Relaxed structures: C2/m TaTe2(20-1) on F-43m ZnS(100)

4 cells of TaTe2(20-1) on 10 of ZnS(100), with [010] along [01-1]; the film is strained by +3.5% and −1.9% in the plane and −0.8% along its normal. The learned potential PET-MAD placed the film on the substrate, for up to three pairs of terminations. DFT then relaxed up to 6 Å on each side of the interface, with the rest of the substrate held and the rest of the film rigid, and the same atoms of each slab alone.

The interface (70 S, 24 Ta, 48 Te and 70 Zn atoms), relaxed in r2SCAN+rVV10:
212
Lattice="0 7.595 0 -18.9875 -3.7975 0 0 0 43.2" pbc="T T F"
Zn -17.094 -1.897 6.516
Zn -9.499 -1.897 6.516
Zn -13.297 1.901 6.516
Zn -5.702 1.901 6.516
Zn -1.904 5.698 6.516
S -14.985 -1.896 6.712
S -11.607 -1.897 6.716
S -18.783 1.901 6.712
S -15.405 1.901 6.716
S -11.188 1.901 6.712
S -7.809 1.901 6.716
S -3.593 1.901 6.712
S -0.214 1.901 6.716
S -7.39 5.699 6.712
S -4.012 5.699 6.716
Zn -15.192 0.001 8.103
Zn -11.395 0.003 8.103
Zn -7.597 0.001 8.103
Zn -3.8 0.003 8.103
Zn -0.002 0.001 8.103
Zn -15.192 3.801 8.103
Zn -11.394 3.799 8.103
Zn -7.597 3.801 8.103
Zn -3.799 3.799 8.103
Zn -0.002 3.801 8.103
S -17.091 -0.014 9.453
S -13.293 0.018 9.455
S -9.496 -0.014 9.453
S -5.698 0.018 9.455
S -1.901 -0.014 9.453
S -17.091 3.815 9.455
S -13.294 3.783 9.453
S -9.496 3.815 9.455
S -5.699 3.783 9.453
S -1.901 3.815 9.455
Zn -17.088 -1.897 10.814
Zn -13.291 -1.899 10.793
Zn -9.493 -1.897 10.814
Zn -17.088 1.899 10.793
Zn -13.291 1.901 10.814
Zn -9.493 1.899 10.793
Zn -5.696 1.901 10.814
Zn -1.898 1.899 10.793
Zn -5.696 5.696 10.793
Zn -1.898 5.698 10.814
S -15.19 -1.899 12.137
S -11.393 -1.899 12.137
S -15.19 1.899 12.137
S -11.393 1.899 12.137
S -7.595 1.899 12.137
S -3.797 1.899 12.137
S 0 1.899 12.137
S -7.595 5.696 12.137
S -3.797 5.696 12.137
S 0 5.696 12.137
Zn -15.19 0 13.479
Zn -11.393 0 13.479
Zn -7.595 0 13.479
Zn -3.797 0 13.479
Zn 0 0 13.479
Zn -15.19 3.798 13.479
Zn -11.393 3.797 13.479
Zn -7.595 3.797 13.479
Zn -3.797 3.797 13.479
Zn 0 3.798 13.479
S -17.089 0 14.822
S -13.291 0 14.822
S -9.494 0 14.822
S -5.696 0 14.822
S -1.899 0 14.822
S -17.089 3.798 14.822
S -13.291 3.798 14.822
S -9.494 3.798 14.822
S -5.696 3.798 14.822
S -1.899 3.797 14.822
Zn -17.089 -1.899 16.164
Zn -13.291 -1.899 16.164
Zn -9.494 -1.899 16.164
Zn -17.089 1.899 16.164
Zn -13.291 1.899 16.164
Zn -9.494 1.899 16.164
Zn -5.696 1.899 16.164
Zn -1.899 1.899 16.164
Zn -5.696 5.696 16.164
Zn -1.899 5.696 16.164
S -15.19 -1.899 17.507
S -11.393 -1.899 17.507
S -15.19 1.899 17.507
S -11.393 1.899 17.507
S -7.595 1.899 17.507
S -3.797 1.899 17.507
S 0 1.899 17.507
S -7.595 5.696 17.507
S -3.797 5.696 17.507
S 0 5.696 17.507
Zn -11.399 0.002 18.836
Zn -3.833 -0.003 18.836
Zn -15.164 3.794 18.836
Zn -0.025 3.8 18.843
Zn -15.178 0.002 18.853
Zn -7.583 0 18.863
Zn -0.014 -0.002 18.851
Zn -11.389 3.798 18.852
Zn -7.561 3.798 18.861
Zn -3.826 3.8 18.862
S -17.102 0.013 20.168
S -13.274 0.021 20.197
S -9.51 -0.001 20.177
S -5.691 0.024 20.218
S -1.939 -0.032 20.157
S -17.068 3.774 20.151
S -13.287 3.814 20.199
S -9.479 3.791 20.181
S -1.916 3.804 20.199
S -5.695 3.827 20.252
Zn -17.055 -1.915 21.463
Zn -9.511 -1.901 21.519
Zn -17.075 1.905 21.537
Zn -9.515 1.891 21.531
Zn -1.994 1.857 21.488
Zn -13.268 -1.876 21.553
Zn -13.273 1.919 21.561
Zn -5.661 1.905 21.608
Zn -1.966 5.712 21.566
Zn -5.657 5.753 21.618
S -0.02 1.597 22.744
S -11.376 -2.11 22.943
S -15.196 -1.637 22.877
S -7.625 1.719 22.914
S -15.181 1.758 22.92
S -0.014 5.835 22.901
S -7.628 5.922 22.908
S -11.382 2.094 22.956
S -3.777 2.099 22.98
S -3.787 5.604 23.026
Zn -0.042 3.708 23.065
Zn -11.279 -0.01 23.383
Zn -7.747 3.822 23.357
Zn -15.236 3.862 23.363
Zn -3.557 0.064 23.764
Te -9.273 0.322 25.909
Te -18.669 -1.545 26.102
Te -6.076 2.243 26.107
Te -6.073 6.028 26.111
Te -15.642 0.296 26.187
Te -9.089 4.131 26.216
Te -15.6 4.144 26.259
Te -2.814 4.087 26.391
Te -2.896 0.297 26.547
Te -18.533 2.253 26.457
Te -12.455 -1.55 26.601
Te -12.43 2.242 26.599
Ta -8.195 -1.187 27.971
Ta -5.44 0.331 27.977
Ta -8.178 1.855 27.97
Ta -5.218 4.139 28.004
Ta -14.94 -1.534 28.132
Ta -10.948 0.354 28.083
Ta -14.932 2.158 28.094
Ta -1.457 2.281 28.131
Ta -10.982 4.154 28.057
Ta -1.597 5.865 28.098
Ta -17.695 -3.08 28.171
Ta -17.688 0.013 28.193
Te -13.428 0.34 29.608
Te -3.965 2.198 29.564
Te -13.463 4.116 29.569
Te -4.025 6.055 29.621
Te -7.28 4.122 29.669
Te -16.8 2.234 29.933
Te -10.215 2.233 29.949
Te -10.215 -1.547 29.951
Te -7.171 0.335 30.048
Te -0.803 0.318 29.963
Te -0.793 4.099 30.069
Te -16.653 -1.563 30.22
Te -12.636 -1.559 32.869
Te -15.631 0.342 32.938
Te -3.142 0.34 32.869
Te -12.636 2.239 32.869
Te -6.137 2.241 32.938
Te -15.631 4.139 32.938
Te -3.142 4.137 32.869
Te -6.137 6.038 32.938
Te -18.915 -1.552 33.396
Te -9.422 0.347 33.396
Te -18.915 2.245 33.396
Te -9.422 4.144 33.396
Ta -14.725 -1.557 34.827
Ta -11.988 0.337 34.751
Ta -5.231 0.342 34.827
Ta -14.725 2.241 34.827
Ta -2.495 2.236 34.751
Ta -11.988 4.134 34.751
Ta -5.231 4.139 34.827
Ta -2.495 6.033 34.751
Ta -17.438 -3.454 34.905
Ta -7.944 -1.555 34.905
Ta -17.438 0.344 34.905
Ta -7.944 2.243 34.905
Te -10.522 -1.556 36.299
Te -1.028 0.343 36.299
Te -10.522 2.242 36.299
Te -1.028 4.14 36.299
Te -13.784 0.344 36.722
Te -4.291 2.243 36.722
Te -13.784 4.141 36.722
Te -4.291 6.04 36.722
Te -16.814 -1.551 36.794
Te -7.32 0.348 36.794
Te -16.814 2.247 36.794
Te -7.32 4.146 36.794

The strained slab of C2/m TaTe2(20-1) alone (24 Ta and 48 Te atoms), relaxed in r2SCAN+rVV10:
72
Lattice="0 7.595 0 -18.9875 -3.7975 0 0 0 24" pbc="T T F"
Te -18.681 2.328 6.584
Te -9.188 4.228 6.585
Te -15.562 0.457 6.71
Te -6.069 2.353 6.711
Te -15.572 4.193 6.694
Te -6.077 6.094 6.697
Te -18.532 -1.462 6.91
Te -9.038 0.437 6.911
Te -12.332 -1.471 7.166
Te -2.836 0.423 7.159
Te -12.363 2.333 7.165
Te -2.87 4.229 7.168
Ta -14.861 -1.49 8.576
Ta -5.359 0.41 8.581
Ta -14.88 2.329 8.642
Ta -5.391 4.227 8.641
Ta -10.966 0.451 8.704
Ta -17.638 0.8 8.658
Ta -1.475 2.34 8.701
Ta -8.147 2.698 8.658
Ta -17.625 3.857 8.66
Ta -10.891 4.227 8.714
Ta -8.132 5.757 8.66
Ta -1.394 6.124 8.713
Te -13.413 4.235 10.129
Te -3.917 6.129 10.129
Te -13.462 0.415 10.15
Te -3.968 2.316 10.154
Te -16.738 -1.479 10.402
Te -7.245 0.42 10.401
Te -10.194 -1.478 10.587
Te -0.702 0.419 10.588
Te -10.191 2.342 10.601
Te -0.697 4.237 10.597
Te -16.606 2.327 10.717
Te -7.113 4.225 10.717
Te -12.599 -1.472 13.437
Te -3.105 0.427 13.437
Te -12.599 2.325 13.437
Te -3.105 4.224 13.437
Te -15.594 0.429 13.505
Te -6.101 2.327 13.505
Te -15.594 4.226 13.505
Te -6.101 6.125 13.505
Te -18.879 -1.465 13.964
Te -9.385 0.433 13.964
Te -18.879 2.332 13.964
Te -9.385 4.231 13.964
Ta -11.952 0.424 15.319
Ta -2.458 2.323 15.319
Ta -11.952 4.221 15.319
Ta -2.458 6.12 15.319
Ta -14.688 -1.47 15.394
Ta -5.195 0.429 15.394
Ta -14.688 2.327 15.394
Ta -5.195 4.226 15.394
Ta -17.401 -3.367 15.473
Ta -7.907 -1.468 15.473
Ta -17.401 0.431 15.473
Ta -7.907 2.329 15.473
Te -10.486 -1.469 16.866
Te -0.992 0.43 16.866
Te -10.486 2.329 16.866
Te -0.992 4.227 16.866
Te -13.748 0.431 17.29
Te -4.254 2.329 17.29
Te -13.748 4.228 17.29
Te -4.254 6.127 17.29
Te -16.777 -1.464 17.362
Te -7.283 0.435 17.362
Te -16.777 2.334 17.362
Te -7.283 4.232 17.362

The interface (70 S, 24 Ta, 48 Te and 70 Zn atoms), relaxed in r2SCAN+rVV10:
212
Lattice="0 7.595 0 -18.9875 -3.7975 0 0 0 46.08" pbc="T T F"
S -11.397 -1.899 6.695
S -15.195 1.899 6.695
S -7.6 1.899 6.695
S -0.004 1.899 6.695
S -3.802 5.696 6.695
Zn -11.395 -0.449 8.303
Zn -3.8 -0.449 8.303
Zn -15.194 0.452 8.305
Zn -7.599 0.452 8.305
Zn -0.004 0.452 8.305
Zn -15.192 3.349 8.303
Zn -7.597 3.349 8.303
Zn -0.002 3.349 8.303
Zn -11.396 4.25 8.305
Zn -3.801 4.25 8.305
S -17.095 0.003 9.568
S -13.294 0.003 9.566
S -9.5 0.003 9.568
S -5.699 0.003 9.566
S -1.905 0.003 9.568
S -17.091 3.801 9.566
S -13.297 3.801 9.568
S -9.496 3.8 9.566
S -5.702 3.801 9.568
S -1.902 3.801 9.566
Zn -17.066 -1.896 10.92
Zn -13.32 -1.896 10.922
Zn -17.117 1.902 10.922
Zn -13.268 1.902 10.92
Zn -9.522 1.902 10.922
Zn -5.673 1.902 10.92
Zn -1.927 1.902 10.922
Zn -9.471 5.699 10.92
Zn -5.725 5.699 10.922
Zn -1.876 5.699 10.92
S -11.395 -1.899 12.248
S -15.193 1.899 12.248
S -7.598 1.899 12.248
S -0.003 1.899 12.248
S -3.8 5.696 12.248
S -15.193 -1.898 12.277
S -11.395 1.899 12.277
S -3.8 1.899 12.277
S -7.598 5.697 12.277
S -0.003 5.697 12.277
Zn -15.19 0 13.603
Zn -11.393 0 13.603
Zn -7.595 0 13.603
Zn -3.797 0 13.603
Zn 0 0 13.603
Zn -15.19 3.798 13.603
Zn -11.393 3.797 13.603
Zn -7.595 3.797 13.603
Zn -3.797 3.797 13.603
Zn 0 3.798 13.603
S -17.089 0 14.946
S -13.291 0 14.946
S -9.494 0 14.946
S -5.696 0 14.946
S -1.899 0 14.946
S -17.089 3.798 14.946
S -13.291 3.798 14.946
S -9.494 3.798 14.946
S -5.696 3.798 14.946
S -1.899 3.797 14.946
Zn -17.089 -1.899 16.288
Zn -13.291 -1.899 16.288
Zn -9.494 -1.899 16.288
Zn -17.089 1.899 16.288
Zn -13.291 1.899 16.288
Zn -9.494 1.899 16.288
Zn -5.696 1.899 16.288
Zn -1.899 1.899 16.288
Zn -5.696 5.696 16.288
Zn -1.899 5.696 16.288
S -15.19 -1.899 17.631
S -11.393 -1.899 17.631
S -15.19 1.899 17.631
S -11.393 1.899 17.631
S -7.595 1.899 17.631
S -3.797 1.899 17.631
S 0 1.899 17.631
S -7.595 5.696 17.631
S -3.797 5.696 17.631
S 0 5.696 17.631
Zn -15.19 0 18.974
Zn -11.393 0 18.974
Zn -7.595 0 18.974
Zn -3.797 0 18.974
Zn 0 0 18.974
Zn -15.19 3.798 18.974
Zn -11.393 3.797 18.974
Zn -7.595 3.797 18.974
Zn -3.797 3.797 18.974
Zn 0 3.798 18.974
S -17.088 0.001 20.31
S -13.291 -0.003 20.325
S -9.493 -0.003 20.306
S -5.697 0.003 20.334
S -1.898 -0.002 20.31
S -17.088 3.796 20.337
S -13.292 3.793 20.306
S -9.493 3.802 20.318
S -5.696 3.808 20.306
S -1.898 3.806 20.327
Zn -9.502 1.881 21.641
Zn -1.889 1.881 21.65
Zn -17.084 -1.871 21.665
Zn -13.288 -1.925 21.653
Zn -9.482 -1.878 21.656
Zn -17.09 1.87 21.671
Zn -13.298 1.917 21.656
Zn -5.698 1.934 21.656
Zn -5.696 5.676 21.669
Zn -1.9 5.723 21.671
S -15.178 -1.881 23.017
S -11.383 -1.923 23.001
S -15.184 1.896 23.03
S -11.394 1.884 23.003
S -7.611 1.927 22.994
S -3.789 1.91 22.997
S 0.001 1.898 23.02
S -7.596 5.698 23.035
S -3.8 5.695 23.036
S -0.003 5.684 23.031
Zn -14.698 0.008 24.305
Zn -11.808 -0.024 24.266
Zn -7.163 0.028 24.254
Zn -4.258 0.013 24.264
Zn -18.527 3.791 24.28
Zn -15.633 3.814 24.269
Zn -10.949 3.775 24.28
Zn -8.072 3.797 24.306
Zn -3.337 3.783 24.296
Zn -0.468 3.782 24.306
S -13.229 -0.048 25.905
S -5.717 0.179 25.862
S -17.074 3.814 25.891
S -9.526 3.769 25.919
S -1.909 3.786 25.933
Te -8.341 0.617 28.784
Te -17.886 -1.256 28.853
Te -5.226 2.493 28.95
Te -14.758 4.468 28.926
Te -14.805 0.631 28.966
Te -5.208 6.32 29.006
Te -17.735 2.524 29.198
Te -8.186 4.441 29.17
Te -11.561 -1.256 29.321
Te -11.514 2.509 29.287
Te -2.043 0.619 29.441
Te -2.026 4.42 29.488
Ta -13.996 2.561 30.818
Ta -16.823 -2.809 30.903
Ta -14.057 -1.275 30.854
Ta -7.335 -0.899 30.885
Ta -16.829 0.269 30.936
Ta -10.08 0.638 30.89
Ta -4.572 0.625 30.901
Ta -7.311 2.157 30.883
Ta -10.224 4.425 30.854
Ta -4.558 4.37 30.884
Ta -0.583 2.516 31.001
Ta -0.652 6.336 31.013
Te -12.584 0.644 32.332
Te -3.104 2.516 32.418
Te -12.652 4.439 32.408
Te -3.164 6.303 32.436
Te -15.904 2.524 32.63
Te -6.475 4.405 32.664
Te -9.412 -1.265 32.769
Te -9.417 2.523 32.766
Te -18.846 -3.16 32.883
Te -18.867 0.603 32.883
Te -15.765 -1.268 32.951
Te -6.327 0.621 32.959
Te -11.769 -1.273 35.699
Te -2.275 0.626 35.699
Te -11.769 2.525 35.699
Te -2.275 4.424 35.699
Te -14.764 0.628 35.767
Te -5.27 2.527 35.767
Te -14.764 4.426 35.767
Te -5.27 6.324 35.767
Te -18.049 -1.266 36.226
Te -8.555 0.633 36.226
Te -18.049 2.532 36.226
Te -8.555 4.431 36.226
Ta -11.121 0.623 37.581
Ta -1.628 2.522 37.581
Ta -11.121 4.421 37.581
Ta -1.628 6.32 37.581
Ta -16.571 -3.167 37.735
Ta -13.858 -1.271 37.656
Ta -7.077 -1.269 37.735
Ta -16.571 0.63 37.735
Ta -4.364 0.628 37.656
Ta -13.858 2.527 37.656
Ta -7.077 2.529 37.735
Ta -4.364 4.426 37.656
Te -9.655 -1.269 39.128
Te -0.162 0.629 39.128
Te -9.655 2.528 39.128
Te -0.162 4.427 39.128
Te -15.947 -1.264 39.624
Te -12.918 0.63 39.551
Te -6.453 0.635 39.624
Te -15.947 2.533 39.624
Te -3.424 2.529 39.551
Te -12.918 4.428 39.551
Te -6.453 4.432 39.624
Te -3.424 6.326 39.551
